Relaxed structures from a DFT study of C on Ge's site next to interstitial H in Ge (Fd-3m)

They can include metastable forms and reference structures, such as a clean host or a free molecule. Learned potentials proposed many of the starting structures, and made any amorphous part.

A periodic cell (CGe255H, charge -1), relaxed in r2SCAN:
257
Lattice="-11.3521 11.3521 11.3521 11.3521 -11.3521 11.3521 11.3521 11.3521 -11.3521" pbc="T T T"
Ge 8.518 8.524 -8.516
Ge 9.947 10.004 -7.16
Ge 7.165 12.786 -7.16
Ge 7.1 7.102 -7.093
Ge 12.771 7.101 -7.096
Ge 8.507 5.676 -5.671
Ge 14.19 5.68 -5.673
Ge 5.675 8.514 -5.674
Ge 11.348 8.554 -5.715
Ge 8.525 11.364 -5.691
Ge 5.715 14.188 -5.715
Ge 12.768 4.26 -4.257
Ge 4.256 7.095 -4.251
Ge 9.933 7.12 -4.28
Ge 7.101 9.941 -4.269
Ge 4.28 12.772 -4.28
Ge 7.082 4.26 -4.245
Ge 8.506 2.839 -2.834
Ge 14.188 2.843 -2.835
Ge 5.658 5.67 -2.822
Ge 11.348 5.69 -2.85
Ge 2.83 8.497 -2.822
Ge 8.512 8.518 -2.843
Ge 5.679 11.351 -2.843
Ge 2.851 14.188 -2.85
Ge 2.747 2.863 -2.74
Ge 7.083 1.429 -1.408
Ge 12.77 1.424 -1.414
Ge 4.221 4.292 -1.373
Ge 9.93 4.264 -1.424
Ge 15.613 4.256 -1.416
Ge 1.453 7.06 -1.373
Ge 7.089 7.098 -1.421
Ge 12.772 7.098 -1.423
Ge 4.259 9.929 -1.421
Ge 9.934 9.936 -1.423
Ge 1.425 12.769 -1.424
Ge 7.097 12.773 -1.423
Ge 4.259 15.611 -1.423
Ge 1.417 18.452 -1.416
Ge 8.506 0.004 0.002
Ge 14.188 0.002 0.005
Ge 2.747 0.098 0.026
Ge 5.654 2.843 0.006
Ge 11.348 2.84 0.002
Ge 17.035 2.831 -0.007
Ge 8.507 5.676 -0.001
Ge 14.191 5.677 0
Ge 0.004 8.493 0.006
Ge 5.68 8.519 0.006
Ge 11.352 8.515 -0.002
Ge 2.837 11.347 -0.001
Ge 8.519 11.358 0
Ge 0.001 14.187 0.002
Ge 5.676 14.191 -0.002
Ge 2.838 17.03 0
Ge 2.804 5.643 0.115
Ge 1.249 4.089 1.253
Ge 1.416 -1.416 1.418
Ge 7.082 -1.408 1.423
Ge 12.768 -1.42 1.423
Ge 9.93 1.414 1.427
Ge 15.613 1.421 1.419
Ge 7.085 4.258 1.421
Ge 12.771 4.256 1.418
Ge 4.264 7.103 1.426
Ge 9.931 7.094 1.415
Ge 1.419 9.924 1.421
Ge 7.1 9.939 1.415
Ge -1.425 12.769 1.427
Ge 4.254 12.77 1.415
Ge 1.417 15.61 1.418
Ge -1.418 18.452 1.419
Ge 4.221 1.465 1.454
Ge -1.374 7.06 1.454
Ge 0.024 0.098 2.748
Ge -2.741 2.864 2.748
Ge 2.836 -2.833 2.838
Ge 8.507 -2.833 2.839
Ge 14.19 -2.835 2.842
Ge 5.658 0.016 2.832
Ge 17.037 0.006 2.837
Ge 8.507 2.837 2.838
Ge 14.191 2.837 2.84
Ge 2.805 2.952 2.807
Ge 0.113 5.644 2.807
Ge 5.68 5.687 2.849
Ge 11.35 5.672 2.834
Ge -2.823 8.497 2.832
Ge 2.847 8.519 2.849
Ge 8.515 8.515 2.834
Ge -0.002 11.347 2.838
Ge 5.676 11.354 2.834
Ge 2.833 14.189 2.834
Ge -0.002 17.03 2.84
Ge 11.348 -0.012 2.853
Ge -2.852 14.187 2.853
Ge 1.453 1.465 4.223
Ge -1.374 4.292 4.223
Ge 12.773 7.088 4.25
Ge 9.933 9.931 4.249
Ge 7.091 12.772 4.249
Ge 4.248 15.612 4.25
Ge 7.1 -4.256 4.264
Ge 12.771 -4.258 4.264
Ge 4.256 -1.413 4.257
Ge 9.933 -1.442 4.282
Ge 15.615 -1.413 4.259
Ge 7.089 1.417 4.261
Ge 12.772 1.415 4.26
Ge 4.264 4.264 4.266
Ge 9.931 4.252 4.256
Ge 15.614 4.258 4.256
Ge -4.252 7.095 4.257
Ge 1.425 7.104 4.266
Ge 7.102 7.097 4.259
Ge -1.423 9.929 4.261
Ge 4.258 9.941 4.259
Ge -4.281 12.772 4.282
Ge 1.413 12.77 4.256
Ge -1.424 15.611 4.26
Ge 8.518 -5.678 5.687
Ge 14.188 -5.677 5.681
Ge 11.349 -2.877 5.716
Ge 5.675 -2.836 5.676
Ge 2.83 0.016 5.659
Ge 8.512 -0.005 5.681
Ge 14.189 -0.006 5.681
Ge 0.004 2.843 5.655
Ge 5.68 2.844 5.682
Ge 11.352 2.835 5.677
Ge -2.823 5.67 5.66
Ge 2.847 5.687 5.681
Ge 8.515 5.671 5.677
Ge 14.193 5.677 5.679
Ge -5.675 8.514 5.676
Ge 0.005 8.519 5.682
Ge 5.673 8.512 5.675
Ge 11.347 8.501 5.664
Ge 8.506 11.345 5.663
Ge -2.845 11.351 5.681
Ge 2.832 11.354 5.677
Ge -5.716 14.188 5.716
Ge -0.004 14.191 5.677
Ge 5.662 14.186 5.664
Ge 12.768 -7.097 7.099
Ge 4.262 -4.256 7.102
Ge 1.421 -1.408 7.083
Ge 7.101 -1.432 7.103
Ge 12.773 -1.431 7.107
Ge -1.41 1.429 7.085
Ge 4.259 1.417 7.091
Ge 9.934 1.414 7.099
Ge -4.247 4.261 7.083
Ge 1.419 4.259 7.087
Ge 7.1 4.252 7.102
Ge 12.773 4.255 7.095
Ge -7.095 7.102 7.102
Ge -1.423 7.099 7.091
Ge 4.258 7.097 7.104
Ge 9.933 7.087 7.093
Ge -4.271 9.941 7.103
Ge 1.413 9.939 7.102
Ge 7.089 9.928 7.091
Ge 12.771 9.911 7.074
Ge -1.425 12.773 7.099
Ge 4.247 12.772 7.093
Ge 9.914 12.753 7.088
Ge 7.072 15.61 7.074
Ge 9.947 -4.322 7.166
Ge -7.161 12.786 7.166
Ge 5.685 -5.678 8.52
Ge 8.525 -2.854 8.527
Ge 2.837 -2.833 8.508
Ge 0 0.004 8.508
Ge 5.679 -0.005 8.514
Ge 11.352 -0.007 8.518
Ge -2.836 2.839 8.508
Ge 2.837 2.837 8.509
Ge 8.519 2.837 8.521
Ge -5.673 5.676 8.508
Ge -0.002 5.676 8.509
Ge 5.676 5.672 8.517
Ge 11.356 5.675 8.517
Ge -8.517 8.524 8.52
Ge -2.845 8.518 8.514
Ge 2.832 8.515 8.517
Ge 8.506 8.501 8.507
Ge 5.661 11.345 8.507
Ge 11.361 11.322 8.485
Ge -5.693 11.364 8.527
Ge -0.002 11.358 8.521
Ge 8.483 14.2 8.485
Ge 11.376 -5.766 8.612
Ge 7.165 -4.322 9.948
Ge 4.28 -1.442 9.935
Ge 9.942 -1.43 9.944
Ge 1.425 1.414 9.931
Ge 7.097 1.414 9.936
Ge -1.426 4.264 9.931
Ge 4.254 4.252 9.933
Ge 9.937 4.257 9.938
Ge -4.281 7.12 9.935
Ge 1.413 7.094 9.933
Ge 7.091 7.087 9.935
Ge -1.425 9.937 9.936
Ge 4.247 9.931 9.935
Ge 9.914 9.926 9.916
Ge -7.162 10.004 9.948
Ge 7.087 12.753 9.916
Ge 12.529 -9.841 10.025
Ge 10.024 -7.336 10.026
H 10.116 -9.749 10.117
C 10.752 -9.113 10.753
Ge 0.001 2.84 11.349
Ge 5.662 8.501 11.348
Ge 11.344 8.523 11.345
Ge 8.611 -5.766 11.378
Ge 5.715 -2.877 11.35
Ge 2.851 -0.012 11.35
Ge 8.517 -0.007 11.354
Ge 5.676 2.835 11.353
Ge -2.852 5.69 11.35
Ge 2.833 5.672 11.351
Ge 8.515 5.675 11.357
Ge -0.004 8.515 11.353
Ge -5.716 8.554 11.35
Ge 8.483 11.322 11.363
Ge 10.024 -9.841 12.53
Ge 7.097 -7.097 12.77
Ge 4.262 -4.258 12.773
Ge 1.421 -1.42 12.77
Ge 7.105 -1.431 12.775
Ge -1.416 1.424 12.771
Ge 4.259 1.415 12.774
Ge -4.259 4.26 12.77
Ge 1.417 4.256 12.773
Ge 7.093 4.255 12.775
Ge -7.097 7.101 12.773
Ge -1.424 7.098 12.774
Ge 4.248 7.088 12.775
Ge 7.072 9.911 12.773
Ge 5.68 -5.677 14.19
Ge 2.841 -2.835 14.192
Ge 0.004 0.002 14.19
Ge 5.679 -0.006 14.191
Ge -2.837 2.843 14.19
Ge 2.838 2.837 14.193
Ge -5.675 5.68 14.192
Ge -0.002 5.677 14.193
Ge 5.678 5.677 14.194
Ge 4.257 -1.413 15.616
Ge 1.417 1.421 15.614
Ge -1.418 4.256 15.614
Ge 4.255 4.258 15.616
Ge 2.835 0.005 17.039
Ge -0.008 2.831 17.037
